Relaxed structures from a DFT study of Ni(dmap) adsorbed on Ni(111)

They can include metastable forms and reference structures, such as a clean host or a free molecule. Learned potentials proposed many of the starting structures, and made any amorphous part.

A slab (C5H12NNi65O, net moment 40.3 μB), relaxed in rev-vdW-DF2 with the first 32 atoms held:
84
Lattice="9.8909 0 0 -4.9455 8.5658 0 0 0 25" pbc="T T F"
Ni 0 0 6
Ni 2.473 0 6
Ni 4.946 0 6
Ni 7.418 0 6
Ni -1.236 2.141 6
Ni 1.236 2.141 6
Ni 3.709 2.141 6
Ni 6.182 2.141 6
Ni -2.473 4.283 6
Ni 0 4.283 6
Ni 2.473 4.283 6
Ni 4.946 4.283 6
Ni -3.709 6.424 6
Ni -1.236 6.424 6
Ni 1.236 6.424 6
Ni 3.709 6.424 6
Ni 0 1.428 8.019
Ni 2.473 1.428 8.019
Ni 4.946 1.428 8.019
Ni 7.418 1.428 8.019
Ni -1.236 3.569 8.019
Ni 1.236 3.569 8.019
Ni 3.709 3.569 8.019
Ni 6.182 3.569 8.019
Ni -2.473 5.71 8.019
Ni 0 5.71 8.019
Ni 2.473 5.71 8.019
Ni 4.946 5.71 8.019
Ni -3.709 7.852 8.019
Ni -1.236 7.852 8.019
Ni 1.236 7.852 8.019
Ni 3.709 7.852 8.019
Ni 1.245 0.699 10.028
Ni 3.709 0.698 10.023
Ni 6.184 0.709 10.032
Ni 8.663 0.709 10.037
Ni -0.007 2.863 10.005
Ni 2.472 2.863 10.037
Ni 4.955 2.858 10.01
Ni 7.423 2.858 10.026
Ni -1.229 5.002 10.032
Ni 6.184 5.002 10.028
Ni -2.467 7.139 10.038
Ni 0.009 7.127 10.034
Ni 2.477 7.132 10.033
Ni 4.946 7.13 10.037
Ni 1.259 4.981 10.075
Ni 3.695 4.98 10.071
Ni 1.173 2.116 11.964
Ni 3.783 2.12 11.959
Ni 6.204 2.14 12.018
Ni 8.643 2.139 12.026
Ni -2.469 4.289 12.033
Ni -0.022 4.28 12.021
Ni 4.981 4.284 12.016
Ni -3.699 6.436 12.037
Ni -1.238 6.434 12.038
Ni 1.24 6.425 12.036
Ni 3.714 6.426 12.032
Ni 0.011 8.55 12.033
Ni 2.477 8.561 12.034
Ni 2.475 0.026 12.106
Ni 4.944 8.554 12.052
Ni 2.481 4.265 12.252
Ni 2.496 1.894 13.815
O 2.414 3.797 14.149
H 4.426 4.051 14.649
H 3.3 6.249 14.813
H 5.347 2.018 14.878
H 4.862 0.314 14.992
C 3.418 4.119 15.118
C 4.805 1.289 15.494
N 3.387 1.69 15.628
C 3.213 5.529 15.643
H -2.183 8.277 15.988
H 2.211 5.633 16.087
C 3.28 3.061 16.211
H 3.974 5.784 16.399
C 2.671 0.7 16.456
H 1.608 0.969 16.515
H 5.278 1.224 16.494
H 2.276 3.161 16.651
H 4.033 3.193 17.012
H 3.095 0.661 17.478

A slab (C5H12NNi65O, net moment 40.3 μB), relaxed in rev-vdW-DF2 with the first 32 atoms held:
84
Lattice="9.8909 0 0 -4.9455 8.5658 0 0 0 25" pbc="T T F"
Ni 0 0 6
Ni 2.473 0 6
Ni 4.946 0 6
Ni 7.418 0 6
Ni -1.236 2.141 6
Ni 1.236 2.141 6
Ni 3.709 2.141 6
Ni 6.182 2.141 6
Ni -2.473 4.283 6
Ni 0 4.283 6
Ni 2.473 4.283 6
Ni 4.946 4.283 6
Ni -3.709 6.424 6
Ni -1.236 6.424 6
Ni 1.236 6.424 6
Ni 3.709 6.424 6
Ni 0 1.428 8.019
Ni 2.473 1.428 8.019
Ni 4.946 1.428 8.019
Ni 7.418 1.428 8.019
Ni -1.236 3.569 8.019
Ni 1.236 3.569 8.019
Ni 3.709 3.569 8.019
Ni 6.182 3.569 8.019
Ni -2.473 5.71 8.019
Ni 0 5.71 8.019
Ni 2.473 5.71 8.019
Ni 4.946 5.71 8.019
Ni -3.709 7.852 8.019
Ni -1.236 7.852 8.019
Ni 1.236 7.852 8.019
Ni 3.709 7.852 8.019
Ni 1.238 0.703 10.01
Ni 3.714 0.714 10.032
Ni 6.189 0.713 10.033
Ni -0.008 2.851 10.036
Ni 2.486 2.863 10.024
Ni 4.959 2.853 10.034
Ni -1.247 4.999 10.006
Ni 1.253 4.996 10.028
Ni 3.71 4.991 10.039
Ni 6.18 4.988 10.032
Ni -2.473 7.133 10.026
Ni 0.008 7.133 10.037
Ni 2.479 7.141 10.036
Ni 4.941 7.133 10.028
Ni 8.661 0.734 10.07
Ni 7.442 2.844 10.074
Ni 1.291 2.088 11.959
Ni 3.727 2.14 12.034
Ni 6.181 2.138 12.035
Ni -2.483 4.304 12.021
Ni 4.934 4.279 12.038
Ni -0.01 4.35 11.965
Ni -1.241 6.435 12.026
Ni 3.703 6.41 12.037
Ni 6.178 6.418 12.033
Ni -2.462 8.547 12.018
Ni 4.961 8.535 12.017
Ni 0.005 8.564 12.034
Ni 2.473 8.56 12.032
Ni 2.45 4.267 12.108
Ni 1.245 6.431 12.052
Ni -1.22 2.143 12.248
Ni 0.834 3.307 13.817
O -0.865 2.445 14.146
H -0.117 0.565 14.663
H 7.304 0.491 14.816
H 2.101 0.753 14.88
H 3.359 2.001 15
C -0.666 1.417 15.122
C 2.476 1.579 15.499
C 7.888 0.92 15.646
N 1.44 2.627 15.633
H 2.872 4.128 15.996
H 7.312 1.752 16.079
C 0.189 2.058 16.215
H 8.029 0.138 16.409
H 2.76 1.194 16.498
C 1.961 3.73 16.463
H 1.213 4.532 16.521
H -0.388 2.891 16.647
H 0.435 1.342 17.022
H 2.199 3.377 17.485

A slab (C5H12NNi65O, net moment 40.4 μB), relaxed in rev-vdW-DF2 with the first 32 atoms held:
84
Lattice="9.8909 0 0 -4.9455 8.5658 0 0 0 25" pbc="T T F"
Ni 0 0 6
Ni 2.473 0 6
Ni 4.946 0 6
Ni 7.418 0 6
Ni -1.236 2.141 6
Ni 1.236 2.141 6
Ni 3.709 2.141 6
Ni 6.182 2.141 6
Ni -2.473 4.283 6
Ni 0 4.283 6
Ni 2.473 4.283 6
Ni 4.946 4.283 6
Ni -3.709 6.424 6
Ni -1.236 6.424 6
Ni 1.236 6.424 6
Ni 3.709 6.424 6
Ni 0 1.428 8.019
Ni 2.473 1.428 8.019
Ni 4.946 1.428 8.019
Ni 7.418 1.428 8.019
Ni -1.236 3.569 8.019
Ni 1.236 3.569 8.019
Ni 3.709 3.569 8.019
Ni 6.182 3.569 8.019
Ni -2.473 5.71 8.019
Ni 0 5.71 8.019
Ni 2.473 5.71 8.019
Ni 4.946 5.71 8.019
Ni -3.709 7.852 8.019
Ni -1.236 7.852 8.019
Ni 1.236 7.852 8.019
Ni 3.709 7.852 8.019
Ni 1.236 0.714 10.041
Ni 3.7 0.718 10.028
Ni 6.186 0.719 10.015
Ni 8.647 0.714 10.044
Ni 7.434 2.86 10.014
Ni -1.23 4.989 10.021
Ni 1.241 4.992 10.028
Ni 3.713 5 10.029
Ni 6.187 4.995 10.026
Ni 0.001 7.122 10.006
Ni 2.473 7.148 10.048
Ni 4.947 7.138 10.03
Ni 0.023 2.839 10.069
Ni 2.484 2.844 10.054
Ni 4.929 2.848 10.054
Ni -2.471 7.155 10.057
Ni -0.012 8.49 11.944
Ni -1.241 2.151 12.046
Ni 6.229 2.214 11.997
Ni -2.461 4.3 12.029
Ni 0.001 4.292 12.036
Ni 2.481 4.321 12.013
Ni 4.953 4.313 12.03
Ni -1.234 6.395 12.02
Ni 1.237 6.416 12.035
Ni 3.701 6.436 12.042
Ni 6.169 6.414 12.033
Ni 4.895 8.549 12.018
Ni 7.387 0.022 12.109
Ni 1.207 2.167 12.101
Ni 3.812 2.156 12.139
Ni -2.489 8.501 12.082
O 2.506 1.401 13.398
Ni 5.768 0.883 13.787
C 2.476 1.397 14.835
H -1.845 7.936 14.8
H 1.921 3.467 14.945
H 0.093 6.869 14.926
H 3.674 3.205 14.975
H 1.445 1.093 15.11
C 2.712 2.811 15.341
C 3.337 0.259 15.407
N 4.831 0.35 15.46
C 0.39 7.542 15.742
H 1.486 7.559 15.802
H 5.002 2.28 16.342
H 2.985 0.065 16.442
H 2.685 2.851 16.441
C 5.29 1.246 16.548
H 6.384 1.191 16.615
H -0.026 7.176 16.702
H 4.854 0.93 17.516

A slab (C5H12NNi65O, net moment 40.5 μB), relaxed in rev-vdW-DF2 with the first 32 atoms held:
84
Lattice="9.8909 0 0 -4.9455 8.5658 0 0 0 25" pbc="T T F"
Ni 0 0 6
Ni 2.473 0 6
Ni 4.946 0 6
Ni 7.418 0 6
Ni -1.236 2.141 6
Ni 1.236 2.141 6
Ni 3.709 2.141 6
Ni 6.182 2.141 6
Ni -2.473 4.283 6
Ni 0 4.283 6
Ni 2.473 4.283 6
Ni 4.946 4.283 6
Ni -3.709 6.424 6
Ni -1.236 6.424 6
Ni 1.236 6.424 6
Ni 3.709 6.424 6
Ni 0 1.428 8.019
Ni 2.473 1.428 8.019
Ni 4.946 1.428 8.019
Ni 7.418 1.428 8.019
Ni -1.236 3.569 8.019
Ni 1.236 3.569 8.019
Ni 3.709 3.569 8.019
Ni 6.182 3.569 8.019
Ni -2.473 5.71 8.019
Ni 0 5.71 8.019
Ni 2.473 5.71 8.019
Ni 4.946 5.71 8.019
Ni -3.709 7.852 8.019
Ni -1.236 7.852 8.019
Ni 1.236 7.852 8.019
Ni 3.709 7.852 8.019
Ni 1.25 0.718 10.021
Ni 6.194 0.707 10.047
Ni 8.645 0.708 10.045
Ni 2.466 2.848 10.041
Ni 4.943 2.85 10.027
Ni 0.01 2.856 10.028
Ni 7.418 2.855 10.012
Ni -1.228 4.992 10.03
Ni 3.706 4.99 10.027
Ni 6.184 4.99 10.03
Ni -2.467 7.139 10.027
Ni 0.011 7.138 10.04
Ni 2.476 7.147 10.048
Ni 4.95 7.13 10.008
Ni 3.734 0.702 10.061
Ni 1.243 5.018 10.066
Ni -1.234 2.215 12.01
Ni 3.695 2.151 12.033
Ni 6.181 2.192 12.005
Ni -2.473 4.292 12.034
Ni 0.007 4.281 12.041
Ni 2.481 4.26 12.04
Ni 4.946 4.279 12.036
Ni -3.696 6.406 12.024
Ni -1.262 6.405 12.014
Ni 3.755 6.389 12.003
Ni -4.878 8.516 11.973
Ni -2.467 8.564 12.032
Ni 4.907 0.028 12.084
Ni 7.501 0.051 12.133
Ni 1.21 2.122 12.087
Ni 1.255 6.371 12.096
O 1.247 7.865 13.392
Ni 9.037 0.863 13.821
H 2.876 6.563 14.778
H 5.074 6.832 14.781
C 1.229 7.9 14.832
H 4.639 0.835 14.873
H 6.279 1.506 14.922
H 0.509 7.116 15.138
C 5.645 0.684 15.293
C 2.572 7.421 15.401
N 3.748 8.347 15.462
C 4.963 7.505 15.641
H -4.041 8.15 15.696
H 5.579 0.729 16.391
H 2.396 7.042 16.429
H 7.759 1.392 16.498
C 8.603 0.708 16.616
H 4.879 6.913 16.574
H -0.362 1.295 16.672
H 8.483 0.138 17.558
